Relaxed structures from a DFT study of N on O's site in amorphous In-Ga-Zn oxide (In:Ga:Zn = 3:1:1)

They can include metastable forms and reference structures, such as a clean host or a free molecule. Learned potentials proposed many of the starting structures, and made any amorphous part.

A periodic cell (Ga14In42NO97Zn14, charge +1), relaxed in r2SCAN:
168
Lattice="12.9744 0 0 0 12.9744 0 0 0 12.9744" pbc="T T T"
Ga 11.945 4.248 0.016
O 3.009 7.774 0.132
O 1.566 0.818 0.413
In 3.335 1.967 0.54
O 10.052 4.191 0.485
In 1.092 6.874 0.49
O 4.654 0.406 0.582
O 7.978 1.512 0.587
O 11.879 2.413 0.631
O 5.154 3.217 0.601
In 10.469 11.713 0.778
O 0.312 4.982 1.051
O 12.342 10.659 1.12
In 9.897 2.156 1.22
O 5.871 7.472 1.294
In 0.976 12.051 1.252
Zn 5.016 5.115 1.389
O 2.428 10.649 1.431
O 11.704 7.319 1.536
In 6.268 9.618 1.475
Zn 8.965 5.339 1.645
In 6.927 2.901 1.759
O 6.963 5.007 1.817
Zn 3.842 7.57 1.895
O 9.476 10.451 2.138
O 10.255 0.266 2.231
O 6.756 11.591 2.257
O 3.504 5.689 2.386
O 1.292 7.727 2.433
In 5.263 12.921 2.444
O 2.856 2.295 2.524
In 12.651 9.045 2.526
Zn 12.269 5.698 2.608
O 4.377 9.27 2.738
O 8.825 3.059 2.806
Zn 6.943 6.84 2.91
O 8.972 6.708 3.001
O 5.899 1.763 3.188
Ga 3.04 10.478 3.217
In 8.586 12.039 3.231
O 0.443 12.813 3.187
In 2.465 4.133 3.297
O 7.105 8.917 3.302
O 3.519 12.331 3.415
In 9.22 8.88 3.589
Zn 11.582 0.464 3.673
O 11.138 4.717 3.835
O 0.798 5.206 3.948
O 1.245 10.12 3.883
In 2.075 0.946 3.956
O 11.345 8.714 4.091
Zn 1.639 6.913 4.163
Zn 5.28 8.682 4.412
O 8.458 0.553 4.69
Ga 5.185 2.446 4.706
O 6.045 6.746 4.674
In 9.176 2.533 4.789
O 4.132 3.969 4.752
In 9.791 5.971 4.8
O 8.948 10.662 4.843
O 11.269 1.966 4.915
O 1.411 2.756 4.867
O 3.337 7.512 4.938
Ga 0.337 11.428 4.924
O 11.562 11.974 4.972
In 12.534 3.799 5.102
O 3.739 10.337 5.18
O 3.841 1.337 5.332
Zn 4.181 12.36 5.415
O 9.04 7.827 5.504
In 4.367 5.852 5.625
O 8.636 4.435 5.679
O 1.55 12.61 5.702
Zn 7.342 10.55 5.81
O 6.593 2.571 5.889
In 2.146 9.097 5.865
O 6.029 11.983 5.869
O 0.804 7.423 6.022
In 11.821 8.257 6.052
O 6.181 9.071 6.282
O 11.159 6.275 6.418
In 7.272 7.286 6.379
O 0.306 10.115 6.354
In 10.214 11.291 6.414
In 7.415 0.534 6.536
In 2.773 2.844 6.512
Ga 7.152 4.146 6.707
O 2.682 5.006 6.883
In 11.401 1.373 7.06
O 9.259 1.821 7.063
O 12.401 3.226 7.104
O 5.942 5.568 7.1
In 4.817 10.353 7.208
O 8.339 11.67 7.346
Zn 1.171 6.228 7.528
O 10.851 9.536 7.459
Ga 2.026 12.722 7.48
O 3.819 12.228 7.566
O 3.165 9.226 7.669
O 1.966 1.511 7.882
O 11.406 12.394 7.85
O 4.268 3.194 8.051
O 8.19 6.631 8.162
In 10.284 6.17 8.284
O 6.362 0.878 8.353
In 12.684 10.443 8.352
O 7.325 3.686 8.508
Ga 3.349 4.845 8.677
Ga 5.822 2.607 8.84
O 12.758 5.72 8.788
O 1.288 11.708 8.84
O 2.701 6.668 8.968
In 9.226 2.52 9.095
Ga 2.446 8.511 9.147
O 5.834 10.683 9.062
In 12.418 3.68 9.166
O 0.624 8.697 9.225
O 11.357 1.796 9.28
In 6.614 5.846 9.338
Zn 10.069 9.231 9.292
O 10.279 4.415 9.414
In 7.788 11.699 9.371
In 4.886 12.683 9.359
O 1.883 3.861 9.463
Zn 2.637 2.031 9.659
O 10.763 7.546 9.731
O 8.928 0.397 9.871
O 4.647 5.074 9.986
O 8.448 9.861 10.086
O 11.435 10.685 10.064
In 10.923 12.78 10.083
In 12.721 7.052 10.407
O 1.291 0.95 10.597
O 4.399 1.474 10.568
O 5.853 7.503 10.583
O 3.465 8.892 10.644
Ga 1.806 12.178 10.577
N 5.615 2.379 10.726
O 3.588 11.836 10.765
In 5.757 9.536 10.852
O 6.467 12.433 10.974
O 8.864 2.772 11.12
O 7.448 5.314 11.14
In 3.756 6.803 11.205
Ga 1.631 4.274 11.263
O 12.895 3.528 11.382
In 9.413 4.815 11.46
O 1.642 6.064 11.491
In 7.522 1.214 11.555
Ga 4.914 3.9 11.73
O 11.418 5.858 11.907
Ga 8.821 9.909 11.936
In 12.3 10.104 11.901
O 1.224 11.024 11.902
O 3.033 3.415 12.024
O 0.108 8.21 12.139
O 11.745 12.69 12.067
In 0.008 1.434 12.16
O 9.111 11.672 12.242
Zn 4.927 12.161 12.208
O 10.436 9.091 12.374
O 4.966 5.621 12.471
In 6.888 6.858 12.499
O 7.282 9.102 12.514
In 2.871 9.792 12.536
O 4.945 10.256 12.714
O 8.976 6.604 12.97
Ga 10.689 7.332 12.956

A periodic cell (Ga14In42NO97Zn14, charge +1), relaxed in HSE06:
168
Lattice="12.9744 0 0 0 12.9744 0 0 0 12.9744" pbc="T T T"
O 8.96 6.631 0.003
O 2.993 7.78 0.141
O 1.533 0.816 0.429
O 10.028 4.194 0.474
In 1.087 6.875 0.476
O 4.593 0.378 0.597
O 7.977 1.559 0.554
In 3.311 1.96 0.556
O 11.844 2.42 0.59
O 5.148 3.196 0.599
In 10.467 11.701 0.798
O 0.267 5.011 1.022
O 12.347 10.662 1.116
In 9.889 2.157 1.222
O 5.891 7.474 1.274
In 0.977 12.051 1.28
Zn 5.03 5.101 1.37
O 2.431 10.665 1.434
O 11.634 7.332 1.547
In 6.27 9.621 1.466
Zn 8.945 5.373 1.625
In 6.929 2.896 1.766
O 6.957 4.985 1.849
Zn 3.876 7.551 1.88
O 10.258 0.264 2.228
O 9.515 10.454 2.191
O 6.763 11.596 2.259
O 3.512 5.674 2.368
O 1.2 7.693 2.43
In 5.265 12.913 2.432
O 2.83 2.29 2.528
In 12.594 9.032 2.521
Zn 12.274 5.709 2.606
O 4.377 9.267 2.721
O 8.825 3.016 2.812
Zn 6.945 6.847 2.916
O 8.965 6.7 3.026
O 5.885 1.756 3.172
Ga 3.044 10.471 3.219
O 0.466 12.813 3.201
In 2.498 4.126 3.306
O 7.11 8.929 3.279
In 8.587 12.021 3.253
O 3.547 12.318 3.435
In 9.21 8.875 3.617
Zn 11.585 0.439 3.682
O 11.168 4.746 3.878
O 0.825 5.161 3.938
O 1.259 10.106 3.886
In 2.094 0.937 3.974
O 11.336 8.709 4.115
Zn 1.605 6.899 4.161
Zn 5.291 8.723 4.412
O 8.466 0.542 4.7
Ga 5.193 2.437 4.701
O 4.155 3.969 4.736
O 6.011 6.788 4.668
In 9.179 2.519 4.786
In 9.789 5.967 4.817
O 11.266 1.958 4.919
O 1.431 2.734 4.892
O 3.301 7.481 4.935
O 8.951 10.661 4.872
Ga 0.364 11.411 4.933
O 11.589 11.949 4.978
In 12.555 3.765 5.087
O 3.768 10.298 5.183
O 3.853 1.337 5.333
Zn 4.203 12.346 5.423
O 8.999 7.807 5.501
In 4.363 5.848 5.609
O 8.637 4.418 5.667
O 1.582 12.59 5.704
O 6.602 2.561 5.875
In 2.164 9.074 5.867
Zn 7.367 10.563 5.88
O 6.045 11.989 5.897
O 0.795 7.419 6.032
In 11.833 8.26 6.064
O 6.194 9.085 6.312
In 7.24 7.286 6.37
O 0.345 10.106 6.364
In 10.233 11.306 6.419
In 7.423 0.537 6.542
In 2.791 2.835 6.522
O 11.113 6.321 6.456
Ga 7.151 4.136 6.693
O 2.699 4.995 6.881
In 11.388 1.396 7.065
O 9.259 1.828 7.069
O 12.4 3.229 7.096
O 5.944 5.561 7.059
In 4.817 10.338 7.229
O 10.883 9.563 7.449
O 8.366 11.694 7.369
Zn 1.189 6.216 7.532
Ga 2.046 12.711 7.48
O 3.834 12.204 7.572
O 3.17 9.212 7.675
O 11.413 12.425 7.841
O 2.012 1.494 7.886
O 4.293 3.208 8.026
O 8.142 6.647 8.159
In 10.211 6.191 8.286
O 6.369 0.889 8.353
In 12.715 10.432 8.351
O 7.322 3.693 8.492
Ga 3.363 4.835 8.673
Ga 5.827 2.617 8.836
O 12.798 5.708 8.814
O 1.294 11.711 8.836
O 2.724 6.664 8.97
In 9.224 2.528 9.084
O 5.842 10.686 9.08
In 12.384 3.702 9.156
Ga 2.453 8.496 9.154
O 0.636 8.691 9.235
O 11.346 1.818 9.273
In 6.596 5.851 9.335
Zn 10.104 9.263 9.293
In 4.901 12.69 9.347
O 10.265 4.432 9.391
In 7.797 11.718 9.387
O 1.916 3.855 9.47
Zn 2.617 2.018 9.68
O 10.768 7.556 9.694
O 8.95 0.398 9.889
O 4.663 5.076 9.974
O 8.489 9.903 10.082
O 11.476 10.7 10.056
In 10.945 12.792 10.06
In 12.699 7.053 10.392
O 4.415 1.48 10.545
O 1.285 0.925 10.616
O 5.834 7.513 10.584
Ga 1.811 12.16 10.577
N 5.592 2.379 10.714
O 3.457 8.882 10.66
O 3.598 11.851 10.742
In 5.718 9.535 10.851
O 6.474 12.47 10.966
O 8.819 2.806 11.076
O 7.481 5.381 11.113
In 3.756 6.793 11.207
Ga 1.628 4.273 11.254
O 12.895 3.529 11.367
In 7.509 1.251 11.537
In 9.404 4.819 11.455
O 1.664 6.058 11.5
Ga 4.891 3.88 11.739
O 11.376 5.855 11.884
Ga 8.816 9.922 11.932
In 12.305 10.099 11.898
O 1.237 10.986 11.885
O 3.016 3.397 12.035
O 11.735 12.695 12.042
O 0.053 8.177 12.138
In 12.971 1.426 12.159
Zn 4.929 12.182 12.189
O 9.09 11.665 12.307
O 10.433 9.102 12.353
O 4.974 5.609 12.452
In 6.892 6.888 12.473
O 7.267 9.12 12.491
In 2.88 9.792 12.558
O 4.941 10.27 12.706
Ga 10.679 7.343 12.942
Ga 11.92 4.252 12.966

A periodic cell (Ga14In42NO97Zn14, net moment 1 μB), relaxed in r2SCAN:
168
Lattice="12.9744 0 0 0 12.9744 0 0 0 12.9744" pbc="T T T"
Ga 11.984 4.258 0.036
O 3.02 7.824 0.094
O 1.595 0.76 0.295
In 3.325 1.961 0.547
In 1.16 6.863 0.481
O 4.65 0.406 0.577
O 10.108 4.228 0.579
O 8.036 1.535 0.668
O 11.92 2.436 0.691
O 5.119 3.226 0.703
In 10.457 11.736 0.794
O 0.32 5.023 1.078
O 12.336 10.662 1.117
In 0.98 12.041 1.236
In 9.935 2.206 1.316
O 5.888 7.474 1.292
Zn 5.023 5.133 1.415
O 2.469 10.675 1.391
In 6.298 9.617 1.471
Zn 9.009 5.422 1.649
O 11.589 7.339 1.598
In 6.945 2.922 1.79
O 6.992 5.03 1.786
Zn 3.872 7.589 1.849
O 9.502 10.454 2.169
O 10.267 0.279 2.261
O 3.443 5.713 2.311
O 6.773 11.593 2.255
O 1.243 7.731 2.411
In 5.274 12.916 2.434
O 2.769 2.291 2.495
In 12.599 9.04 2.513
Zn 12.238 5.741 2.617
O 4.387 9.273 2.713
O 8.813 3.065 2.89
Zn 6.935 6.844 2.926
O 8.947 6.715 3.055
O 0.438 12.827 3.147
O 5.894 1.753 3.184
Ga 3.044 10.477 3.189
In 2.448 4.142 3.27
O 7.108 8.927 3.307
In 8.597 12.036 3.254
O 3.527 12.33 3.406
In 9.221 8.872 3.617
Zn 11.591 0.476 3.693
O 1.243 10.109 3.846
O 11.126 4.753 3.859
O 0.787 5.214 3.937
In 2.062 0.942 3.956
Zn 1.63 6.917 4.134
O 11.34 8.74 4.122
Zn 5.275 8.692 4.408
O 8.471 0.523 4.732
Ga 5.18 2.446 4.695
O 4.148 3.983 4.676
O 6.017 6.758 4.669
O 1.409 2.766 4.849
O 11.263 1.977 4.926
In 9.134 2.529 4.869
In 9.749 5.947 4.853
O 3.321 7.492 4.912
O 8.96 10.652 4.864
Ga 0.331 11.391 4.899
O 11.57 11.956 4.954
In 12.533 3.812 5.093
O 3.749 10.3 5.143
O 3.834 1.338 5.316
Zn 4.181 12.347 5.396
O 9.008 7.819 5.54
In 4.356 5.838 5.626
O 1.579 12.547 5.637
O 6.621 2.537 5.836
O 8.581 4.441 5.763
In 2.149 9.079 5.842
Zn 7.362 10.532 5.84
O 6.023 11.952 5.868
O 0.793 7.418 6.019
In 11.813 8.256 6.07
O 6.185 9.061 6.292
In 7.242 7.254 6.408
O 0.318 10.104 6.353
In 10.227 11.319 6.424
In 2.778 2.846 6.499
O 11.128 6.298 6.455
In 7.384 0.526 6.557
Ga 7.072 4.072 6.779
O 2.653 5.01 6.84
In 11.416 1.424 7.071
O 9.259 1.825 7.083
O 12.358 3.308 7.097
O 5.939 5.58 7.097
In 4.814 10.342 7.189
O 8.35 11.664 7.352
Ga 2.005 12.692 7.426
Zn 1.177 6.206 7.514
O 10.862 9.56 7.477
O 3.792 12.2 7.508
O 3.169 9.196 7.644
O 1.754 1.493 7.707
O 11.451 12.425 7.834
O 4.393 3.323 7.856
O 8.148 6.66 8.224
In 10.221 6.222 8.305
O 6.405 0.792 8.406
In 12.707 10.425 8.361
O 7.246 3.614 8.56
Ga 3.388 4.805 8.635
O 12.767 5.749 8.79
O 1.35 11.656 8.818
O 2.735 6.638 8.946
Ga 5.599 2.444 9.05
In 9.172 2.553 9.116
Ga 2.478 8.477 9.134
O 5.797 10.675 9.072
O 11.352 1.844 9.248
In 12.368 3.732 9.168
O 0.66 8.702 9.288
Zn 10.043 9.288 9.313
In 7.725 11.806 9.348
O 1.868 3.851 9.41
O 10.253 4.453 9.396
In 6.624 5.721 9.366
In 4.792 12.614 9.371
Zn 2.309 1.927 9.53
O 10.765 7.601 9.739
O 8.979 0.406 9.897
O 4.108 1.491 9.866
O 4.637 5.016 10.005
In 10.999 12.834 10.042
O 8.424 9.962 10.098
O 11.449 10.718 10.059
In 12.718 7.045 10.405
O 1.009 0.835 10.499
O 5.89 7.449 10.591
O 3.519 8.867 10.613
Ga 1.773 12.154 10.587
In 5.832 9.484 10.832
N 6.147 2.623 10.917
O 3.539 11.797 10.896
O 6.458 12.51 10.976
O 9.15 2.723 11.207
Ga 1.697 4.243 11.224
O 7.511 5.288 11.172
In 3.801 6.776 11.189
O 12.942 3.525 11.4
In 9.469 4.796 11.506
O 1.684 6.04 11.488
In 7.71 1.184 11.629
Ga 5 3.865 11.797
O 11.43 5.827 11.892
Ga 8.793 9.988 11.949
In 12.277 10.09 11.903
O 1.189 10.96 11.879
O 3.097 3.364 11.984
O 11.68 12.688 12.097
In 12.93 1.431 12.185
O 12.904 8.118 12.216
Zn 5.017 12.155 12.23
O 10.404 9.161 12.375
O 8.976 11.742 12.367
O 4.997 5.61 12.486
In 6.931 6.831 12.512
O 7.313 9.072 12.514
In 2.945 9.859 12.473
O 5.019 10.248 12.697
Ga 10.754 7.378 12.918
O 9.031 6.633 12.961

A periodic cell (Ga14In42NO97Zn14, net moment 1 μB), relaxed in HSE06:
168
Lattice="12.9744 0 0 0 12.9744 0 0 0 12.9744" pbc="T T T"
Ga 11.964 4.266 0.017
O 8.993 6.641 0.007
O 3.009 7.821 0.113
O 1.564 0.768 0.33
In 1.144 6.873 0.463
O 4.607 0.382 0.589
O 8.04 1.571 0.632
In 3.311 1.952 0.558
O 10.089 4.23 0.562
O 11.894 2.445 0.656
O 5.12 3.202 0.696
In 10.458 11.731 0.81
O 0.285 5.049 1.049
O 12.337 10.665 1.112
In 9.932 2.205 1.308
O 5.909 7.473 1.277
In 0.98 12.041 1.258
Zn 5.036 5.112 1.406
O 2.46 10.68 1.399
In 6.295 9.616 1.463
Zn 8.979 5.42 1.647
O 11.558 7.357 1.584
In 6.945 2.905 1.796
O 6.98 4.997 1.839
Zn 3.899 7.567 1.844
O 9.536 10.458 2.211
O 10.267 0.278 2.257
O 3.469 5.696 2.325
O 6.775 11.593 2.261
O 1.166 7.696 2.413
In 5.273 12.906 2.425
O 2.763 2.288 2.5
In 12.561 9.034 2.51
Zn 12.253 5.754 2.614
O 4.386 9.269 2.703
O 8.819 3.027 2.886
Zn 6.943 6.85 2.933
O 8.952 6.708 3.069
O 5.887 1.74 3.175
Ga 3.045 10.468 3.193
O 0.457 12.827 3.158
In 2.478 4.133 3.282
O 7.115 8.936 3.285
In 8.596 12.018 3.272
O 3.549 12.315 3.419
In 9.212 8.869 3.64
Zn 11.593 0.454 3.7
O 1.251 10.099 3.848
O 11.157 4.784 3.894
O 0.815 5.174 3.932
In 2.078 0.936 3.965
Zn 1.603 6.906 4.138
O 11.333 8.726 4.134
Zn 5.284 8.724 4.409
O 8.473 0.515 4.737
Ga 5.187 2.435 4.693
O 4.164 3.977 4.676
O 5.99 6.793 4.665
O 11.259 1.97 4.929
In 9.139 2.516 4.861
O 1.423 2.745 4.863
In 9.749 5.946 4.865
O 3.292 7.468 4.92
O 8.962 10.651 4.888
Ga 0.356 11.38 4.909
O 11.594 11.937 4.963
In 12.549 3.783 5.079
O 3.767 10.269 5.149
O 3.843 1.335 5.315
Zn 4.192 12.334 5.404
O 8.969 7.8 5.534
In 4.354 5.834 5.61
O 1.605 12.537 5.638
O 8.585 4.423 5.742
O 6.623 2.527 5.832
In 2.165 9.059 5.854
Zn 7.381 10.544 5.899
O 6.031 11.954 5.896
O 0.784 7.418 6.027
In 11.825 8.26 6.076
O 6.195 9.073 6.32
In 7.212 7.255 6.401
O 0.354 10.1 6.361
In 10.24 11.333 6.427
In 2.791 2.841 6.501
O 11.088 6.342 6.485
In 7.39 0.525 6.561
Ga 7.078 4.066 6.764
O 2.666 4.999 6.839
In 11.399 1.443 7.078
O 9.256 1.835 7.086
O 12.353 3.309 7.088
O 5.938 5.566 7.058
In 4.816 10.332 7.208
O 8.37 11.685 7.371
Ga 2.02 12.692 7.425
Zn 1.19 6.202 7.521
O 10.892 9.586 7.461
O 3.799 12.18 7.516
O 1.786 1.489 7.704
O 3.177 9.189 7.656
O 11.441 12.453 7.829
O 4.395 3.323 7.854
O 8.102 6.659 8.214
In 10.158 6.237 8.305
O 6.414 0.797 8.402
In 12.732 10.424 8.358
O 7.246 3.621 8.545
Ga 3.389 4.8 8.634
O 12.802 5.737 8.821
O 1.343 11.676 8.816
O 2.745 6.637 8.94
Ga 5.599 2.446 9.037
In 9.171 2.566 9.102
Ga 2.48 8.465 9.141
O 5.803 10.677 9.093
O 11.346 1.859 9.248
In 12.343 3.748 9.157
O 0.663 8.694 9.265
Zn 10.078 9.319 9.303
O 1.89 3.848 9.418
O 10.244 4.469 9.376
In 6.605 5.715 9.36
In 7.733 11.817 9.365
In 4.805 12.621 9.36
Zn 2.321 1.926 9.532
O 10.762 7.609 9.698
O 8.986 0.411 9.911
O 4.125 1.486 9.851
O 4.641 5.027 9.996
In 10.998 12.842 10.035
O 8.468 9.997 10.087
O 11.49 10.733 10.054
In 12.687 7.06 10.389
O 1.043 0.836 10.529
O 5.865 7.46 10.596
O 3.499 8.854 10.634
Ga 1.782 12.147 10.586
In 5.779 9.485 10.838
N 6.14 2.646 10.902
O 3.551 11.802 10.869
O 6.467 12.541 10.977
O 7.532 5.344 11.143
O 9.121 2.753 11.17
Ga 1.693 4.24 11.221
In 3.795 6.764 11.199
O 12.937 3.532 11.39
In 9.455 4.8 11.5
O 1.716 6.027 11.505
In 7.698 1.226 11.605
Ga 4.977 3.853 11.806
O 11.391 5.845 11.88
Ga 8.798 9.983 11.935
In 12.284 10.088 11.903
O 1.201 10.948 11.872
O 3.085 3.348 11.995
O 11.672 12.707 12.079
In 12.929 1.43 12.185
O 12.939 8.127 12.177
Zn 5.01 12.167 12.213
O 10.411 9.145 12.346
O 8.992 11.715 12.399
O 5.004 5.601 12.477
In 6.923 6.859 12.483
O 7.296 9.095 12.487
In 2.933 9.845 12.497
O 5 10.254 12.696
Ga 10.708 7.372 12.925

A periodic cell (Ga14In42NO97Zn14, charge -1), relaxed in r2SCAN:
168
Lattice="12.9744 0 0 0 12.9744 0 0 0 12.9744" pbc="T T T"
O 9.014 6.616 0.021
O 1.644 0.75 0.119
Ga 11.981 4.281 0.052
O 3.042 7.824 0.095
In 1.154 6.912 0.444
In 3.375 1.93 0.454
O 10.111 4.222 0.539
O 4.668 0.353 0.573
O 8.016 1.579 0.606
O 5.149 3.206 0.682
O 11.941 2.457 0.772
In 10.415 11.708 0.806
O 0.342 5.053 1.049
O 12.343 10.658 1.124
In 0.999 12.041 1.12
In 9.925 2.179 1.271
O 5.91 7.436 1.296
Zn 5.052 5.12 1.376
O 2.472 10.665 1.368
O 11.636 7.369 1.549
In 6.335 9.587 1.47
Zn 9.007 5.382 1.668
In 6.95 2.912 1.805
O 7.001 5.006 1.845
Zn 3.901 7.583 1.835
O 9.541 10.434 2.231
O 10.238 0.275 2.272
O 3.489 5.703 2.304
O 6.803 11.572 2.281
O 2.791 2.253 2.413
O 1.232 7.717 2.405
In 5.309 12.901 2.429
In 12.615 9.064 2.512
Zn 12.295 5.792 2.599
O 4.398 9.256 2.718
O 8.848 3.055 2.868
Zn 6.952 6.834 2.936
O 8.972 6.713 3.052
O 0.477 12.836 3.052
O 5.928 1.73 3.201
In 2.489 4.108 3.201
Ga 3.055 10.469 3.152
O 7.121 8.915 3.316
In 8.611 12.024 3.288
O 3.566 12.309 3.392
Zn 11.64 0.457 3.634
In 9.233 8.874 3.652
O 11.169 4.803 3.83
O 1.275 10.092 3.843
In 2.097 0.912 3.895
O 0.849 5.197 3.896
Zn 1.655 6.916 4.114
O 11.364 8.7 4.122
Zn 5.284 8.736 4.43
O 4.169 3.967 4.64
O 8.482 0.528 4.746
Ga 5.196 2.434 4.698
O 6.013 6.771 4.674
In 9.188 2.513 4.843
O 1.432 2.735 4.772
O 11.314 1.973 4.878
In 9.797 5.981 4.851
O 3.338 7.476 4.915
O 8.991 10.661 4.913
Ga 0.382 11.375 4.903
O 11.625 11.951 4.923
In 12.579 3.813 5.014
O 3.802 10.29 5.148
O 3.843 1.329 5.3
Zn 4.2 12.329 5.386
O 8.994 7.824 5.545
In 4.353 5.812 5.603
O 1.681 12.494 5.596
O 8.623 4.442 5.704
In 2.206 9.073 5.846
O 6.604 2.548 5.872
Zn 7.404 10.553 5.917
O 6.059 11.976 5.861
O 0.822 7.417 5.982
In 11.87 8.307 6.084
O 6.199 9.097 6.323
In 7.216 7.273 6.387
O 0.373 10.102 6.355
In 10.266 11.396 6.437
In 2.745 2.789 6.472
O 11.131 6.371 6.467
In 7.393 0.544 6.578
Ga 7.137 4.105 6.73
O 2.663 4.918 6.825
In 11.503 1.487 7.027
O 9.282 1.846 7.045
O 12.364 3.416 7.03
O 5.917 5.526 7.075
In 4.847 10.407 7.245
O 8.38 11.716 7.39
Ga 2.061 12.677 7.418
O 1.528 1.457 7.539
Zn 1.175 6.208 7.475
O 10.916 9.631 7.468
O 3.864 12.286 7.527
O 3.227 9.198 7.648
O 11.54 12.494 7.792
O 4.237 3.122 8.029
O 8.111 6.663 8.181
In 10.193 6.312 8.298
O 6.341 0.836 8.415
In 12.781 10.49 8.369
O 7.283 3.647 8.519
Ga 3.315 4.743 8.645
O 12.739 5.834 8.767
O 2.666 6.599 8.831
O 1.461 11.646 8.822
Ga 5.742 2.554 9.001
In 9.212 2.548 9.095
In 12.302 3.854 9.12
Ga 2.48 8.435 9.094
O 5.835 10.741 9.097
O 11.335 1.974 9.15
O 0.667 8.704 9.202
In 6.585 5.772 9.347
Zn 10.12 9.382 9.302
Zn 1.724 1.883 9.411
O 1.741 3.832 9.416
O 10.216 4.53 9.374
In 7.798 11.835 9.426
In 4.776 12.73 9.497
O 10.755 7.659 9.741
O 9.09 0.428 9.903
O 4.596 5.062 9.95
O 11.505 10.785 10.05
In 11.202 12.94 10.03
O 3.086 0.793 10.098
O 8.479 9.965 10.077
O 0.43 0.638 10.386
In 12.716 7.12 10.394
O 5.871 7.472 10.564
O 3.489 8.769 10.596
Ga 1.947 12.313 10.582
N 5.814 2.428 10.842
In 5.743 9.508 10.817
O 3.663 11.47 10.976
O 6.469 12.539 10.979
O 7.542 5.362 11.111
O 9.112 2.781 11.173
Ga 1.642 4.241 11.248
In 3.798 6.745 11.219
O 12.885 3.533 11.427
In 9.476 4.839 11.48
O 1.678 6.047 11.454
In 7.538 1.38 11.563
Ga 4.994 3.814 11.743
O 11.441 5.894 11.896
Ga 8.805 9.933 11.926
In 12.311 10.173 11.905
O 1.212 11.105 11.883
O 3.062 3.431 12.014
O 0.093 8.238 12.14
In 12.862 1.426 12.236
O 11.596 12.677 12.235
O 10.447 9.145 12.345
Zn 5.088 12.059 12.276
O 5.045 5.57 12.444
In 2.938 9.876 12.416
In 6.931 6.853 12.476
O 7.324 9.019 12.481
O 8.88 11.647 12.452
O 5.056 10.161 12.777
Ga 10.705 7.385 12.933
